Relaxed structures: R-3m RbErS2(0001) on Fd-3m Ge(100)

6 cells of RbErS2(0001) on 5 of Ge(100), with [11-20] along [011]; the film is strained by +0.0% and −3.7% in the plane and +1.3% along its normal. The learned potential PET-MAD placed the film on the substrate, for up to three pairs of terminations. DFT then relaxed up to 6 Å on each side of the interface, with the rest of the substrate held and the rest of the film rigid, and the same atoms of each slab alone.

The interface (18 Er, 80 Ge, 10 H, 18 Rb and 36 S atoms), relaxed in r2SCAN+rVV10:
162
Lattice="4.0008 0 0 0 20.004 0 0 0 61.44" pbc="T T F"
H 1.194 2.016 6.798
H 2.812 2.007 6.803
H 1.194 6.016 6.798
H 2.812 6.008 6.803
H 1.194 10.017 6.798
H 2.812 10.009 6.803
H 1.194 14.018 6.798
H 2.812 14.01 6.803
H 1.194 18.019 6.798
H 2.812 18.011 6.803
Ge 0.005 2.009 7.742
Ge 0.005 6.01 7.742
Ge 0.005 10.011 7.742
Ge 0.005 14.011 7.742
Ge 0.005 18.012 7.742
Ge 0.003 0.008 9.12
Ge 0.003 4.009 9.12
Ge 0.003 8.01 9.12
Ge 0.003 12.011 9.12
Ge 0.003 16.012 9.12
Ge 2.004 0.005 10.529
Ge 2.004 4.005 10.529
Ge 2.004 8.006 10.529
Ge 2.004 12.007 10.529
Ge 2.004 16.008 10.529
Ge 2.001 2.005 11.95
Ge 2.001 6.005 11.95
Ge 2.001 10.006 11.95
Ge 2.001 14.007 11.95
Ge 2.001 18.008 11.95
Ge 0 2 13.366
Ge 0 6.001 13.366
Ge 0 10.002 13.366
Ge 0 14.003 13.366
Ge 0 18.004 13.366
Ge 0 0 14.781
Ge 0 4.001 14.781
Ge 0 8.002 14.781
Ge 0 12.002 14.781
Ge 0 16.003 14.781
Ge 2 0 16.195
Ge 2 4.001 16.195
Ge 2 8.002 16.195
Ge 2 12.002 16.195
Ge 2 16.003 16.195
Ge 2 2 17.61
Ge 2 6.001 17.61
Ge 2 10.002 17.61
Ge 2 14.003 17.61
Ge 2 18.004 17.61
Ge 0 2 19.024
Ge 0 6.001 19.024
Ge 0 10.002 19.024
Ge 0 14.003 19.024
Ge 0 18.004 19.024
Ge 0 0 20.439
Ge 0 4.001 20.439
Ge 0 8.002 20.439
Ge 0 12.002 20.439
Ge 0 16.003 20.439
Ge 2 0 21.853
Ge 2 4.001 21.853
Ge 2 8.002 21.853
Ge 2 12.002 21.853
Ge 2 16.003 21.853
Ge 2 2 23.268
Ge 2 6.001 23.268
Ge 2 10.002 23.268
Ge 2 14.003 23.268
Ge 2 18.004 23.268
Ge 0.002 1.993 24.704
Ge 3.997 6.003 24.676
Ge 0 10.011 24.703
Ge 0.002 14.002 24.685
Ge 0.004 18.002 24.686
Ge 3.999 4.02 26.103
Ge 3.994 7.985 26.106
Ge 4 12.02 26.125
Ge 0.019 16.003 26.111
Ge 0.011 19.985 26.128
Ge 2.024 0.02 27.566
Ge 2.01 3.935 27.555
Ge 2.004 8.073 27.558
Ge 2.009 11.983 27.568
Ge 2.046 15.996 27.584
Ge 1.308 6.003 28.713
Ge 1.327 18.018 28.813
Ge 1.361 13.982 28.851
Ge 1.86 1.976 29.036
Ge 1.878 10.03 29.048
Rb 3.918 16.063 31.827
Rb 3.932 2.761 31.923
Rb 3.94 9.295 31.938
S 1.956 1.641 34.146
S 3.962 11.62 34.14
S 1.952 14.975 34.086
S 3.962 18.305 34.12
S 3.964 4.983 34.169
S 1.958 8.286 34.18
Er 3.96 0.532 35.583
Er 1.963 3.895 35.613
Er 3.961 7.205 35.63
Er 1.962 10.568 35.604
Er 3.958 13.873 35.551
Er 1.96 17.23 35.571
S 3.963 2.777 37.118
S 1.962 6.124 37.145
S 3.963 9.466 37.129
S 1.959 12.82 37.097
S 3.961 16.118 37.086
S 1.961 19.458 37.107
Rb 1.963 1.729 39.464
Rb 3.963 5.063 39.464
Rb 1.963 8.397 39.464
Rb 3.963 11.731 39.464
Rb 1.963 15.065 39.464
Rb 3.963 18.399 39.464
S 3.962 0.602 41.824
S 1.962 3.936 41.824
S 3.962 7.27 41.824
S 1.962 10.604 41.824
S 3.962 13.938 41.824
S 1.962 17.272 41.824
Er 3.964 2.84 43.318
Er 1.963 6.174 43.318
Er 3.964 9.508 43.318
Er 1.963 12.842 43.318
Er 3.964 16.176 43.318
Er 1.963 19.51 43.318
S 1.963 1.744 44.813
S 3.963 5.078 44.813
S 1.963 8.412 44.813
S 3.963 11.746 44.813
S 1.963 15.08 44.813
S 3.963 18.414 44.813
Rb 3.963 0.617 47.171
Rb 1.963 3.951 47.171
Rb 3.963 7.285 47.171
Rb 1.963 10.619 47.171
Rb 3.963 13.953 47.171
Rb 1.963 17.287 47.171
S 3.961 2.878 49.505
S 1.96 6.197 49.5
S 3.961 9.546 49.505
S 1.96 12.865 49.5
S 3.961 16.214 49.505
S 1.96 19.533 49.5
Er 1.96 1.762 51.032
Er 3.96 5.126 51.038
Er 1.96 8.43 51.032
Er 3.96 11.794 51.038
Er 1.96 15.098 51.032
Er 3.96 18.462 51.038
S 3.963 0.683 52.548
S 3.963 7.351 52.548
S 3.963 14.019 52.548
S 1.961 4.035 52.554
S 1.961 10.703 52.554
S 1.961 17.371 52.554
Rb 3.962 2.935 54.637
Rb 3.962 9.603 54.637
Rb 3.962 16.271 54.637

The strained slab of R-3m RbErS2(0001) alone (18 Er, 18 Rb and 36 S atoms), relaxed in r2SCAN+rVV10:
72
Lattice="4.0008 0 0 0 20.004 0 0 0 35.84" pbc="T T F"
Rb 0.038 2.719 6.699
Rb 0.038 9.387 6.699
Rb 0.038 16.055 6.699
S 2.039 1.633 8.733
S 0.038 4.993 8.726
S 2.039 8.301 8.733
S 0.038 11.66 8.726
S 2.039 14.969 8.733
S 0.038 18.329 8.726
Er 0.038 0.538 10.225
Er 2.039 3.909 10.216
Er 0.038 7.206 10.225
Er 2.039 10.577 10.216
Er 0.038 13.873 10.225
Er 2.039 17.245 10.216
S 0.038 2.796 11.706
S 2.039 6.14 11.715
S 0.038 9.464 11.706
S 2.039 12.808 11.715
S 0.038 16.132 11.706
S 2.039 19.476 11.715
Rb 2.039 1.73 14.069
Rb 0.039 5.064 14.069
Rb 2.039 8.398 14.069
Rb 0.039 11.732 14.069
Rb 2.039 15.066 14.069
Rb 0.039 18.4 14.069
S 0.038 0.603 16.43
S 2.038 3.937 16.43
S 0.038 7.271 16.43
S 2.038 10.605 16.43
S 0.038 13.939 16.43
S 2.038 17.273 16.43
Er 0.039 2.842 17.924
Er 2.039 6.176 17.924
Er 0.039 9.51 17.924
Er 2.039 12.844 17.924
Er 0.039 16.178 17.924
Er 2.039 19.512 17.924
S 2.039 1.745 19.419
S 0.039 5.079 19.419
S 2.039 8.413 19.419
S 0.039 11.747 19.419
S 2.039 15.081 19.419
S 0.039 18.415 19.419
Rb 0.039 0.619 21.776
Rb 2.039 3.953 21.776
Rb 0.039 7.287 21.776
Rb 2.039 10.621 21.776
Rb 0.039 13.955 21.776
Rb 2.039 17.289 21.776
S 0.036 2.879 24.111
S 2.036 6.199 24.105
S 0.036 9.547 24.111
S 2.036 12.867 24.105
S 0.036 16.215 24.111
S 2.036 19.535 24.105
Er 2.036 1.764 25.637
Er 0.035 5.127 25.643
Er 2.036 8.432 25.637
Er 0.035 11.795 25.643
Er 2.036 15.1 25.637
Er 0.035 18.463 25.643
S 0.038 0.685 27.154
S 2.037 4.036 27.159
S 0.038 7.353 27.154
S 2.037 10.704 27.159
S 0.038 14.021 27.154
S 2.037 17.372 27.159
Rb 0.038 2.936 29.242
Rb 0.038 9.604 29.242
Rb 0.038 16.272 29.242
